Relaxed structures from a DFT study of these cases:
- a 2-atom Co cluster on bare RuO2(110)
- a single Co adatom on bare RuO2(110)
- a 3-atom Co cluster on bare RuO2(110)
- a 4-atom Co cluster on bare RuO2(110)
- a 5-atom Co cluster on bare RuO2(110)
- a 6-atom Co cluster on bare RuO2(110)

They can include metastable forms and reference structures, such as a clean host or a free molecule. Learned potentials proposed many of the starting structures, and made any amorphous part.

A slab (Co5O72Ru36, net moment 6 μB), relaxed in RPBE with the first 36 atoms held:
113
Lattice="11.253 0 0 -4.1649 10.4539 0 0 0 27.3" pbc="T T F"
O 0 0 2
O 8.684 1.742 2
O 6.114 3.484 2
O 3.544 5.227 2
O 0.975 6.969 2
O -1.595 8.711 2
O 2.367 0.725 3.229
Ru 4.342 0.871 3.229
Ru 9.968 0.871 3.229
O 6.316 1.017 3.229
O -0.202 2.467 3.229
Ru 1.772 2.613 3.229
Ru 7.399 2.613 3.229
O 3.747 2.759 3.229
O 8.481 4.21 3.229
Ru -0.797 4.356 3.229
Ru 4.829 4.356 3.229
O 1.177 4.502 3.229
O 5.912 5.952 3.229
Ru 2.259 6.098 3.229
Ru 7.886 6.098 3.229
O -1.393 6.244 3.229
O 3.342 7.694 3.229
Ru -0.31 7.84 3.229
Ru 5.316 7.84 3.229
O 7.291 7.986 3.229
O 0.772 9.437 3.229
Ru -2.88 9.582 3.229
Ru 2.747 9.582 3.229
O 4.721 9.728 3.229
O 0 0 4.457
O 8.684 1.742 4.457
O 6.114 3.484 4.457
O 3.544 5.227 4.457
O 0.975 6.969 4.457
O -1.595 8.711 4.457
O 4.335 0.888 5.144
O 1.776 2.63 5.148
O -0.784 4.365 5.148
O 7.904 6.098 5.144
O 5.327 7.842 5.141
O 2.744 9.592 5.141
Ru 5.626 0.005 6.381
O 1.972 0.15 6.428
Ru 3.053 1.754 6.396
O -0.592 1.893 6.425
Ru 0.493 3.492 6.4
O 8.094 3.629 6.428
Ru -2.069 5.228 6.396
O 5.521 5.371 6.431
Ru 6.606 6.97 6.381
O 2.952 7.119 6.426
Ru 4.035 8.717 6.381
O 0.377 8.859 6.431
O 5.12 10.317 6.442
Ru 0.004 0.009 6.466
O 6.72 1.605 6.452
Ru 8.691 1.748 6.466
O 4.15 3.353 6.468
Ru 6.124 3.49 6.479
O 1.579 5.095 6.464
Ru 3.551 5.238 6.479
O -0.99 6.839 6.469
Ru 0.983 6.979 6.48
O 7.688 8.579 6.452
Ru -1.594 8.723 6.479
O 4.322 0.87 7.646
O 7.892 6.079 7.646
O 5.326 7.822 7.623
O 2.726 9.584 7.623
O 1.759 2.619 7.682
O -0.787 4.345 7.682
O 0.05 0.068 8.434
O 8.729 1.813 8.435
O 6.161 3.532 8.461
O 3.577 5.266 8.455
O 0.999 7.014 8.456
O -1.568 8.773 8.461
O 4.755 9.778 9.409
Ru 4.329 0.958 9.544
Ru 7.971 6.118 9.544
O 6.292 1.074 9.628
Ru 1.755 2.667 9.586
Ru -0.741 4.36 9.586
Ru 5.387 7.915 9.602
O 7.353 7.985 9.628
Ru 2.79 9.675 9.601
Ru 9.976 0.881 9.743
O 3.716 2.805 9.675
O -1.338 6.233 9.674
O 3.374 7.741 9.654
O 2.372 0.813 9.819
Ru 7.439 2.629 9.775
O 8.561 4.246 9.819
Ru 4.843 4.366 9.762
O 1.208 4.547 9.798
Ru 2.283 6.131 9.771
Ru -0.306 7.857 9.761
Ru -2.881 9.626 9.775
O -0.19 2.485 9.905
O 6.007 5.991 9.854
O 0.773 9.54 9.853
O 6.128 3.475 10.876
O -1.609 8.721 10.877
O 8.549 1.5 11.099
O 3.67 5.381 11.101
O 1.072 7.143 11.099
O 6.913 10.239 11.1
Co 3.673 8.182 11.55
Co 5.196 6.431 11.679
Co 1.481 8.949 11.678
Co 7.766 0.001 11.917
Co 5.81 8.956 11.918

A slab (Co5O72Ru36, net moment 2.8 μB), relaxed in r2SCAN+rVV10 with the first 36 atoms held:
113
Lattice="11.253 0 0 -4.1649 10.4539 0 0 0 27.3" pbc="T T F"
O 0 0 2
O 8.684 1.742 2
O 6.114 3.484 2
O 3.544 5.227 2
O 0.975 6.969 2
O -1.595 8.711 2
O 2.367 0.725 3.229
Ru 4.342 0.871 3.229
Ru 9.968 0.871 3.229
O 6.316 1.017 3.229
O -0.202 2.467 3.229
Ru 1.772 2.613 3.229
Ru 7.399 2.613 3.229
O 3.747 2.759 3.229
O 8.481 4.21 3.229
Ru -0.797 4.356 3.229
Ru 4.829 4.356 3.229
O 1.177 4.502 3.229
O 5.912 5.952 3.229
Ru 2.259 6.098 3.229
Ru 7.886 6.098 3.229
O -1.393 6.244 3.229
O 3.342 7.694 3.229
Ru -0.31 7.84 3.229
Ru 5.316 7.84 3.229
O 7.291 7.986 3.229
O 0.772 9.437 3.229
Ru -2.88 9.582 3.229
Ru 2.747 9.582 3.229
O 4.721 9.728 3.229
O 0 0 4.457
O 8.684 1.742 4.457
O 6.114 3.484 4.457
O 3.544 5.227 4.457
O 0.975 6.969 4.457
O -1.595 8.711 4.457
O 4.341 0.871 5.101
O 1.773 2.613 5.101
O -0.798 4.356 5.1
O 7.885 6.099 5.1
O 5.317 7.84 5.1
O 2.747 9.582 5.101
Ru 5.616 0.007 6.33
Ru 3.057 1.742 6.339
Ru 0.498 3.477 6.33
Ru -2.082 5.227 6.322
Ru 6.601 6.969 6.327
Ru 4.031 8.711 6.324
Ru 0.002 -0.001 6.417
O 1.975 0.146 6.379
O 6.708 1.597 6.384
Ru 8.683 1.742 6.419
O -0.593 1.886 6.386
O 4.14 3.338 6.379
Ru 6.113 3.484 6.414
O 8.091 3.63 6.381
O 1.572 5.08 6.386
Ru 3.546 5.225 6.417
O 5.52 5.375 6.378
O -0.998 6.821 6.381
Ru 0.974 6.969 6.419
O 2.947 7.117 6.384
O 7.682 8.563 6.378
Ru -1.595 8.712 6.414
O 0.378 8.858 6.384
O 5.112 10.309 6.384
O 4.333 0.877 7.563
O 1.782 2.607 7.562
O -0.801 4.358 7.557
O 7.883 6.099 7.571
O 5.319 7.838 7.572
O 2.749 9.581 7.558
O 6.129 3.494 8.337
O 3.551 5.242 8.341
O -1.599 8.694 8.337
O 7.077 10.442 8.341
O 8.68 1.745 8.366
O 0.97 6.971 8.366
Ru -0.83 4.378 9.409
Ru 7.886 6.098 9.425
Ru 5.316 7.84 9.427
Ru 2.778 9.561 9.41
Ru 4.378 0.847 9.521
Ru 1.737 2.637 9.518
O 2.36 0.712 9.633
Ru 9.967 0.877 9.638
O 6.34 0.977 9.584
O -0.227 2.508 9.576
Ru 7.396 2.609 9.649
O 3.756 2.771 9.633
O 8.463 4.233 9.643
Ru 4.864 4.402 9.585
O 1.13 4.509 9.576
O 5.927 5.972 9.628
Ru 2.253 6.097 9.639
O -1.421 6.252 9.643
O 3.368 7.686 9.636
Ru -0.307 7.844 9.649
O 7.278 7.964 9.628
O 0.819 9.43 9.584
Ru -2.91 9.533 9.585
O 4.739 9.707 9.636
O 8.678 1.746 10.747
O 0.969 6.972 10.747
O 0.076 0.098 10.9
O 6.043 3.382 10.911
O 3.481 5.12 10.9
O -1.527 8.815 10.911
Co 1.299 1.353 11.556
Co 4.805 2.135 11.561
Co 2.768 3.519 11.555
Co -0.826 10.427 11.56
Co 3.045 1.75 12.93

A slab (Co5O72Ru36, net moment 14.1 μB), relaxed in RPBE with the first 36 atoms held:
113
Lattice="11.253 0 0 -4.1649 10.4539 0 0 0 27.3" pbc="T T F"
O 0 0 2
O 8.684 1.742 2
O 6.114 3.484 2
O 3.544 5.227 2
O 0.975 6.969 2
O -1.595 8.711 2
O 2.367 0.725 3.229
Ru 4.342 0.871 3.229
Ru 9.968 0.871 3.229
O 6.316 1.017 3.229
O -0.202 2.467 3.229
Ru 1.772 2.613 3.229
Ru 7.399 2.613 3.229
O 3.747 2.759 3.229
O 8.481 4.21 3.229
Ru -0.797 4.356 3.229
Ru 4.829 4.356 3.229
O 1.177 4.502 3.229
O 5.912 5.952 3.229
Ru 2.259 6.098 3.229
Ru 7.886 6.098 3.229
O -1.393 6.244 3.229
O 3.342 7.694 3.229
Ru -0.31 7.84 3.229
Ru 5.316 7.84 3.229
O 7.291 7.986 3.229
O 0.772 9.437 3.229
Ru -2.88 9.582 3.229
Ru 2.747 9.582 3.229
O 4.721 9.728 3.229
O 0 0 4.457
O 8.684 1.742 4.457
O 6.114 3.484 4.457
O 3.544 5.227 4.457
O 0.975 6.969 4.457
O -1.595 8.711 4.457
O 4.343 0.87 5.143
O 1.768 2.617 5.145
O -0.806 4.362 5.148
O 7.884 6.1 5.148
O 5.322 7.836 5.145
O 2.755 9.576 5.141
Ru 5.627 -0.001 6.381
O 1.972 0.144 6.436
Ru 3.05 1.747 6.393
O -0.599 1.886 6.437
O 4.14 3.341 6.437
Ru 0.492 3.482 6.396
O 1.571 5.085 6.436
Ru 9.164 5.231 6.394
O 5.515 5.369 6.446
Ru 6.603 6.968 6.401
O 2.945 7.111 6.435
O 7.685 8.57 6.446
Ru 4.037 8.708 6.383
O 5.116 10.313 6.435
Ru -0.001 0.003 6.454
O 6.711 1.606 6.457
Ru 8.684 1.741 6.481
Ru 6.107 3.489 6.488
O 8.079 3.624 6.459
Ru 3.541 5.227 6.455
O -0.997 6.834 6.458
Ru 0.975 6.969 6.481
Ru -1.601 8.716 6.488
O 0.371 8.852 6.457
O 4.343 0.87 7.618
O -0.804 4.36 7.642
O 2.762 9.572 7.641
O 1.767 2.617 7.666
O 7.876 6.105 7.679
O 5.325 7.834 7.671
O 11.245 0.002 8.41
O 3.539 5.234 8.41
O 8.697 1.734 8.459
O 6.115 3.495 8.475
O 0.987 6.96 8.459
O -1.605 8.706 8.475
Ru -0.826 4.375 9.533
Ru 2.817 9.535 9.538
Ru 4.416 0.821 9.582
Ru 7.87 6.108 9.589
Ru 5.332 7.829 9.567
O 2.402 0.722 9.658
O 6.362 0.944 9.691
O -0.211 2.519 9.71
Ru 1.762 2.62 9.674
O 3.762 2.728 9.658
Ru 4.783 4.401 9.743
O 1.126 4.49 9.71
O 0.856 9.421 9.691
Ru -2.939 9.609 9.743
Ru 10.015 0.871 9.792
Ru 7.41 2.59 9.753
O 8.466 4.239 9.753
O 5.91 5.963 9.779
Ru 2.277 6.055 9.792
O -1.426 6.247 9.753
O 3.393 7.663 9.793
Ru -0.285 7.839 9.753
O 7.281 7.983 9.779
O 4.769 9.693 9.793
O 8.711 1.739 10.861
O 0.988 6.945 10.861
O 5.996 3.339 11.02
O -1.504 8.874 11.02
O 0.101 0.228 11.175
O 3.37 5.048 11.175
Co 3.091 0.165 11.619
Co 4.535 2.294 11.619
Co 1.179 1.548 11.959
Co 2.542 3.558 11.958
Co 3.015 1.771 13.294

A slab (Co6O72Ru36, net moment 10.1 μB), relaxed in PBEsol with the first 36 atoms held:
114
Lattice="11.253 0 0 -4.1649 10.4539 0 0 0 27.3" pbc="T T F"
O 0 0 2
O 8.684 1.742 2
O 6.114 3.484 2
O 3.544 5.227 2
O 0.975 6.969 2
O -1.595 8.711 2
O 2.367 0.725 3.229
Ru 4.342 0.871 3.229
Ru 9.968 0.871 3.229
O 6.316 1.017 3.229
O -0.202 2.467 3.229
Ru 1.772 2.613 3.229
Ru 7.399 2.613 3.229
O 3.747 2.759 3.229
O 8.481 4.21 3.229
Ru -0.797 4.356 3.229
Ru 4.829 4.356 3.229
O 1.177 4.502 3.229
O 5.912 5.952 3.229
Ru 2.259 6.098 3.229
Ru 7.886 6.098 3.229
O -1.393 6.244 3.229
O 3.342 7.694 3.229
Ru -0.31 7.84 3.229
Ru 5.316 7.84 3.229
O 7.291 7.986 3.229
O 0.772 9.437 3.229
Ru -2.88 9.582 3.229
Ru 2.747 9.582 3.229
O 4.721 9.728 3.229
O 0 0 4.457
O 8.684 1.742 4.457
O 6.114 3.484 4.457
O 3.544 5.227 4.457
O 0.975 6.969 4.457
O -1.595 8.711 4.457
O 4.34 0.871 5.113
O 1.789 2.598 5.106
O -0.78 4.34 5.098
O 7.884 6.1 5.094
O 5.295 7.851 5.102
O 2.731 9.596 5.109
Ru 5.618 0.008 6.329
Ru 3.064 1.735 6.33
Ru 0.502 3.473 6.305
Ru -2.074 5.223 6.279
Ru 6.586 6.979 6.289
Ru 4.021 8.717 6.313
Ru 11.25 0 6.422
O 1.965 0.137 6.388
O 6.718 1.606 6.385
Ru 8.688 1.74 6.41
O -0.597 1.878 6.384
O 4.141 3.349 6.376
Ru 6.112 3.488 6.397
O 8.082 3.622 6.375
O 1.575 5.088 6.376
Ru 3.542 5.23 6.395
O 5.512 5.367 6.365
O -0.993 6.83 6.36
Ru 0.975 6.97 6.408
O 2.942 7.11 6.372
O 7.683 8.575 6.368
Ru -1.598 8.709 6.387
O 0.373 8.849 6.381
O 5.12 10.314 6.382
O 1.784 2.596 7.547
O -0.78 4.338 7.49
O 7.887 6.11 7.451
O 5.294 7.855 7.521
O 2.734 9.591 7.539
O 4.343 0.873 7.581
O 6.068 3.429 8.328
O 3.53 5.23 8.33
O -1.575 8.747 8.308
O 8.7 1.706 8.361
O 0.996 6.968 8.356
O 7.066 10.452 8.388
O 8.536 4.189 9.343
Ru 7.948 6.085 9.342
Ru 1.825 2.55 9.414
Ru -0.69 4.258 9.403
O 5.951 5.939 9.399
O -1.329 6.195 9.352
O 7.261 7.958 9.434
Ru 2.713 9.601 9.404
Ru 4.342 0.872 9.466
Ru 5.248 7.838 9.472
O 6.306 1.016 9.639
O -0.123 2.41 9.601
Ru 7.391 2.601 9.563
O 3.761 2.75 9.641
O 1.25 4.413 9.586
Ru 4.808 4.355 9.561
Ru 2.265 6.079 9.603
O 3.281 7.737 9.57
Ru -0.32 7.868 9.559
Ru -2.864 9.548 9.59
O 0.76 9.458 9.636
O 4.643 9.731 9.612
O 2.39 0.682 9.659
Ru 9.951 0.857 9.657
O 8.819 2.112 10.832
O 6.262 3.727 10.802
O 0.828 6.775 10.8
O 6.946 10.121 10.846
O 3.74 5.493 10.866
O -1.808 8.368 10.864
Co -0.719 5.814 11.25
Co 8.844 4.094 11.253
Co 6.662 5.513 11.315
Co 6.66 8.302 11.368
Co 4.848 6.779 11.62
Co -2.696 6.867 11.585

A slab (Co6O72Ru36, net moment 9.8 μB), relaxed in PBEsol with the first 36 atoms held:
114
Lattice="11.253 0 0 -4.1649 10.4539 0 0 0 27.3" pbc="T T F"
O 0 0 2
O 8.684 1.742 2
O 6.114 3.484 2
O 3.544 5.227 2
O 0.975 6.969 2
O -1.595 8.711 2
O 2.367 0.725 3.229
Ru 4.342 0.871 3.229
Ru 9.968 0.871 3.229
O 6.316 1.017 3.229
O -0.202 2.467 3.229
Ru 1.772 2.613 3.229
Ru 7.399 2.613 3.229
O 3.747 2.759 3.229
O 8.481 4.21 3.229
Ru -0.797 4.356 3.229
Ru 4.829 4.356 3.229
O 1.177 4.502 3.229
O 5.912 5.952 3.229
Ru 2.259 6.098 3.229
Ru 7.886 6.098 3.229
O -1.393 6.244 3.229
O 3.342 7.694 3.229
Ru -0.31 7.84 3.229
Ru 5.316 7.84 3.229
O 7.291 7.986 3.229
O 0.772 9.437 3.229
Ru -2.88 9.582 3.229
Ru 2.747 9.582 3.229
O 4.721 9.728 3.229
O 0 0 4.457
O 8.684 1.742 4.457
O 6.114 3.484 4.457
O 3.544 5.227 4.457
O 0.975 6.969 4.457
O -1.595 8.711 4.457
O 4.348 0.87 5.111
O 1.787 2.603 5.103
O -0.788 4.354 5.101
O 7.881 6.108 5.104
O 5.311 7.859 5.11
O 2.743 9.59 5.109
Ru 5.629 0.003 6.326
Ru 3.067 1.738 6.319
Ru 0.497 3.48 6.298
Ru -2.084 5.233 6.299
Ru 6.599 6.978 6.312
Ru 4.028 8.721 6.319
Ru -0.002 0.005 6.406
O 1.969 0.139 6.378
O 6.715 1.61 6.385
Ru 8.682 1.751 6.41
O -0.603 1.885 6.375
O 4.145 3.353 6.378
Ru 6.114 3.492 6.389
O 8.083 3.628 6.365
O 1.577 5.089 6.371
Ru 3.544 5.232 6.4
O 5.513 5.369 6.368
O -0.994 6.834 6.371
Ru 0.979 6.969 6.393
O 2.947 7.111 6.368
O 7.693 8.578 6.386
Ru -1.589 8.713 6.392
O 0.38 8.849 6.367
O 5.118 10.322 6.389
O 1.786 2.604 7.526
O -0.793 4.35 7.488
O 7.879 6.094 7.513
O 5.297 7.836 7.53
O 4.348 0.862 7.559
O 2.737 9.585 7.555
O 11.242 0.022 8.346
O 6.099 3.493 8.313
O 3.538 5.248 8.339
O 1.006 6.97 8.321
O -1.54 8.758 8.325
O 8.684 1.748 8.356
Ru 4.37 0.866 9.437
Ru 1.836 2.586 9.393
O 8.524 4.22 9.425
Ru -0.703 4.283 9.394
Ru 7.896 6.106 9.441
O -1.359 6.201 9.421
Ru 5.235 7.859 9.442
O 7.258 7.983 9.402
Ru 2.728 9.608 9.427
O 1.221 4.433 9.526
O 5.901 6.002 9.536
Ru -2.842 9.618 9.535
O 2.42 0.728 9.605
Ru 9.965 0.888 9.616
O 6.31 1.028 9.618
O -0.115 2.437 9.562
Ru 7.363 2.627 9.573
O 3.787 2.732 9.579
Ru 4.83 4.375 9.593
Ru 2.242 6.085 9.621
Ru -0.271 7.843 9.566
O 0.783 9.447 9.635
O 4.661 9.759 9.589
O 3.314 7.737 9.655
O 3.547 5.231 10.666
O 8.806 1.976 10.81
O -1.703 8.531 10.787
O 7.024 10.367 10.847
O 6.234 3.742 10.868
O 0.834 6.736 10.882
Co 6.825 8.573 11.158
Co 8.99 3.803 11.276
Co -0.753 5.839 11.289
Co 7.095 5.226 11.571
Co -2.692 7.204 11.605
Co 8.888 5.411 12.872

A slab (Co6O72Ru36, net moment 16.5 μB), relaxed in PBEsol with the first 36 atoms held:
114
Lattice="11.253 0 0 -4.1649 10.4539 0 0 0 27.3" pbc="T T F"
O 0 0 2
O 8.684 1.742 2
O 6.114 3.484 2
O 3.544 5.227 2
O 0.975 6.969 2
O -1.595 8.711 2
O 2.367 0.725 3.229
Ru 4.342 0.871 3.229
Ru 9.968 0.871 3.229
O 6.316 1.017 3.229
O -0.202 2.467 3.229
Ru 1.772 2.613 3.229
Ru 7.399 2.613 3.229
O 3.747 2.759 3.229
O 8.481 4.21 3.229
Ru -0.797 4.356 3.229
Ru 4.829 4.356 3.229
O 1.177 4.502 3.229
O 5.912 5.952 3.229
Ru 2.259 6.098 3.229
Ru 7.886 6.098 3.229
O -1.393 6.244 3.229
O 3.342 7.694 3.229
Ru -0.31 7.84 3.229
Ru 5.316 7.84 3.229
O 7.291 7.986 3.229
O 0.772 9.437 3.229
Ru -2.88 9.582 3.229
Ru 2.747 9.582 3.229
O 4.721 9.728 3.229
O 0 0 4.457
O 8.684 1.742 4.457
O 6.114 3.484 4.457
O 3.544 5.227 4.457
O 0.975 6.969 4.457
O -1.595 8.711 4.457
O 4.342 0.871 5.096
O 1.757 2.625 5.1
O -0.816 4.367 5.104
O 7.886 6.098 5.111
O 5.335 7.829 5.104
O 2.763 9.572 5.1
Ru 3.053 1.745 6.289
Ru 0.475 3.493 6.302
Ru 9.162 5.231 6.324
Ru 6.609 6.964 6.324
Ru 4.044 8.703 6.302
Ru 1.466 10.45 6.289
Ru -0.002 0.003 6.421
O 1.968 0.14 6.37
O 6.716 1.601 6.371
Ru 8.686 1.739 6.421
O -0.602 1.881 6.382
O 4.145 3.345 6.365
Ru 6.113 3.479 6.392
O 8.085 3.618 6.385
O 1.575 5.09 6.376
Ru 3.545 5.226 6.407
O 5.513 5.363 6.378
O -0.994 6.832 6.378
Ru 0.974 6.97 6.407
O 2.944 7.105 6.377
O 7.687 8.578 6.385
Ru -1.594 8.716 6.392
O 0.374 8.85 6.365
O 5.121 10.315 6.383
O 4.342 0.871 7.483
O 1.753 2.618 7.492
O -0.813 4.364 7.537
O 5.332 7.832 7.537
O 2.766 9.577 7.492
O 7.886 6.098 7.57
O 6.147 3.521 8.31
O 3.536 5.239 8.344
O 0.984 6.959 8.344
O -1.628 8.674 8.31
O 11.237 0.021 8.375
O 8.7 1.72 8.375
O 2.353 0.768 9.419
Ru 4.342 0.871 9.393
O 6.331 0.974 9.419
Ru 1.665 2.676 9.406
O 3.698 2.772 9.382
Ru -0.854 4.387 9.406
Ru 5.373 7.809 9.406
O 0.821 9.424 9.383
Ru 2.853 9.52 9.406
Ru 7.886 6.098 9.458
O -0.27 2.533 9.597
Ru 7.386 2.624 9.581
O 8.454 4.222 9.629
Ru 4.857 4.36 9.551
O 1.09 4.539 9.563
O 5.94 5.939 9.615
Ru 2.259 6.098 9.596
O -1.42 6.257 9.615
O 3.429 7.657 9.562
Ru -0.338 7.836 9.551
O 7.317 7.974 9.629
Ru -2.867 9.572 9.581
O 4.789 9.662 9.596
Ru 9.968 0.871 9.657
O 0.252 0.261 10.84
O 8.431 1.481 10.84
O 5.924 3.213 10.836
O 3.427 5.042 10.803
O 1.093 7.157 10.803
O -1.405 8.983 10.836
Co 6.776 0.619 11.328
Co 1.908 1.122 11.327
Co 3.08 3.269 11.254
Co 1.441 8.929 11.258
Co 4.804 1.897 11.608
Co -0.287 10.298 11.608

A slab (Co6O72Ru36, net moment 9.5 μB), relaxed in PBEsol with the first 36 atoms held:
114
Lattice="11.253 0 0 -4.1649 10.4539 0 0 0 27.3" pbc="T T F"
O 0 0 2
O 8.684 1.742 2
O 6.114 3.484 2
O 3.544 5.227 2
O 0.975 6.969 2
O -1.595 8.711 2
O 2.367 0.725 3.229
Ru 4.342 0.871 3.229
Ru 9.968 0.871 3.229
O 6.316 1.017 3.229
O -0.202 2.467 3.229
Ru 1.772 2.613 3.229
Ru 7.399 2.613 3.229
O 3.747 2.759 3.229
O 8.481 4.21 3.229
Ru -0.797 4.356 3.229
Ru 4.829 4.356 3.229
O 1.177 4.502 3.229
O 5.912 5.952 3.229
Ru 2.259 6.098 3.229
Ru 7.886 6.098 3.229
O -1.393 6.244 3.229
O 3.342 7.694 3.229
Ru -0.31 7.84 3.229
Ru 5.316 7.84 3.229
O 7.291 7.986 3.229
O 0.772 9.437 3.229
Ru -2.88 9.582 3.229
Ru 2.747 9.582 3.229
O 4.721 9.728 3.229
O 0 0 4.457
O 8.684 1.742 4.457
O 6.114 3.484 4.457
O 3.544 5.227 4.457
O 0.975 6.969 4.457
O -1.595 8.711 4.457
O 4.353 0.873 5.097
O 1.76 2.625 5.099
O -0.813 4.372 5.105
O 7.883 6.106 5.11
O 5.328 7.835 5.108
O 2.767 9.575 5.104
Ru 3.053 1.751 6.286
Ru 0.481 3.492 6.301
Ru 9.162 5.239 6.321
Ru 6.606 6.97 6.326
Ru 4.043 8.706 6.316
Ru 1.475 10.449 6.293
Ru 0.003 0.005 6.399
O 1.972 0.144 6.358
O 6.719 1.607 6.374
Ru 8.687 1.746 6.409
O -0.599 1.884 6.363
O 4.146 3.349 6.368
Ru 6.113 3.488 6.392
O 8.084 3.626 6.373
O 1.579 5.09 6.379
Ru 3.545 5.229 6.407
O 5.513 5.369 6.371
O -0.992 6.838 6.387
Ru 0.979 6.969 6.414
O 2.946 7.107 6.378
O 7.69 8.58 6.385
Ru -1.593 8.719 6.403
O 0.377 8.849 6.376
O 5.121 10.318 6.387
O 4.347 0.877 7.466
O 1.755 2.627 7.502
O -0.808 4.368 7.523
O 2.755 9.553 7.519
O 7.881 6.103 7.566
O 5.326 7.828 7.553
O 0.004 0.013 8.33
O 8.721 1.767 8.348
O 6.147 3.556 8.316
O 3.546 5.25 8.344
O -1.591 8.695 8.332
O 0.994 6.95 8.362
O 6.399 1.005 9.333
O 2.417 0.73 9.397
Ru 4.416 0.881 9.37
Ru 1.718 2.622 9.438
O 3.727 2.763 9.415
Ru -0.818 4.397 9.389
Ru 7.885 6.129 9.448
Ru 5.372 7.812 9.425
Ru 2.866 9.517 9.447
O -0.246 2.533 9.546
Ru 7.416 2.68 9.543
O 1.118 4.498 9.54
O 0.854 9.416 9.463
Ru 9.997 0.878 9.594
O 8.487 4.268 9.617
Ru 4.841 4.369 9.577
Ru 2.256 6.069 9.645
O -1.412 6.259 9.595
Ru -0.302 7.836 9.594
O 7.315 8.002 9.614
Ru -2.877 9.593 9.566
O 4.807 9.675 9.582
O 5.932 5.945 9.655
O 3.419 7.669 9.66
O 1.024 7.053 10.722
O 0.2 0.279 10.847
O 8.628 1.642 10.8
O 5.925 3.216 10.829
O -1.424 8.999 10.833
O 3.384 4.916 10.866
Co 7.043 0.78 11.203
Co 3.022 0.38 11.322
Co 1.034 9.851 11.307
Co 3.087 3.118 11.356
Co 1.233 1.614 11.619
Co 4.991 1.773 11.594

A slab (Co6O72Ru36, net moment 8.8 μB), relaxed in PBEsol with the first 36 atoms held:
114
Lattice="11.253 0 0 -4.1649 10.4539 0 0 0 27.3" pbc="T T F"
O 0 0 2
O 8.684 1.742 2
O 6.114 3.484 2
O 3.544 5.227 2
O 0.975 6.969 2
O -1.595 8.711 2
O 2.367 0.725 3.229
Ru 4.342 0.871 3.229
Ru 9.968 0.871 3.229
O 6.316 1.017 3.229
O -0.202 2.467 3.229
Ru 1.772 2.613 3.229
Ru 7.399 2.613 3.229
O 3.747 2.759 3.229
O 8.481 4.21 3.229
Ru -0.797 4.356 3.229
Ru 4.829 4.356 3.229
O 1.177 4.502 3.229
O 5.912 5.952 3.229
Ru 2.259 6.098 3.229
Ru 7.886 6.098 3.229
O -1.393 6.244 3.229
O 3.342 7.694 3.229
Ru -0.31 7.84 3.229
Ru 5.316 7.84 3.229
O 7.291 7.986 3.229
O 0.772 9.437 3.229
Ru -2.88 9.582 3.229
Ru 2.747 9.582 3.229
O 4.721 9.728 3.229
O 0 0 4.457
O 8.684 1.742 4.457
O 6.114 3.484 4.457
O 3.544 5.227 4.457
O 0.975 6.969 4.457
O -1.595 8.711 4.457
O 4.349 0.87 5.11
O 1.787 2.603 5.102
O -0.787 4.354 5.1
O 7.881 6.109 5.102
O 5.313 7.861 5.108
O 2.743 9.591 5.109
Ru 5.63 0.004 6.324
Ru 3.067 1.739 6.317
Ru 0.496 3.481 6.296
Ru -2.083 5.234 6.296
Ru 6.6 6.979 6.31
Ru 4.03 8.722 6.317
Ru -0.002 0.006 6.41
O 1.97 0.14 6.379
O 6.715 1.61 6.385
Ru 8.681 1.752 6.415
O -0.603 1.885 6.377
O 4.145 3.353 6.379
Ru 6.114 3.493 6.391
O 8.083 3.63 6.363
O 1.579 5.09 6.371
Ru 3.545 5.233 6.405
O 5.513 5.371 6.365
O -0.992 6.835 6.371
Ru 0.98 6.969 6.396
O 2.948 7.111 6.369
O 7.695 8.579 6.386
Ru -1.587 8.714 6.397
O 0.382 8.85 6.368
O 5.119 10.325 6.39
O 1.787 2.605 7.523
O -0.794 4.351 7.485
O 7.88 6.097 7.511
O 5.299 7.837 7.527
O 4.348 0.862 7.555
O 2.74 9.586 7.551
O -0.009 0.025 8.346
O 6.097 3.498 8.31
O 3.538 5.248 8.341
O 1.009 6.967 8.32
O -1.539 8.755 8.327
O 8.683 1.751 8.359
Ru 4.37 0.864 9.433
Ru 1.835 2.586 9.391
O 8.521 4.221 9.424
Ru -0.703 4.283 9.393
Ru 7.895 6.109 9.438
O -1.357 6.202 9.424
Ru 5.237 7.86 9.441
O 7.258 7.986 9.404
Ru 2.729 9.611 9.425
O 1.219 4.434 9.524
O 5.902 6.002 9.535
Ru -2.842 9.619 9.532
O 2.42 0.728 9.591
Ru 9.964 0.889 9.612
O 6.309 1.029 9.607
O -0.115 2.438 9.554
Ru 7.36 2.631 9.571
O 3.785 2.729 9.57
Ru 4.832 4.372 9.593
Ru 2.243 6.088 9.623
Ru -0.268 7.84 9.567
O 0.783 9.446 9.626
O 4.662 9.758 9.576
O 3.317 7.742 9.651
O 3.548 5.23 10.656
O 8.802 1.974 10.806
O -1.703 8.53 10.781
O 7.027 10.368 10.842
O 6.233 3.744 10.877
O 0.841 6.736 10.889
Co 6.823 8.572 11.163
Co 9.002 3.797 11.274
Co -0.743 5.833 11.292
Co 7.106 5.222 11.58
Co -2.691 7.198 11.602
Co 8.9 5.408 12.873
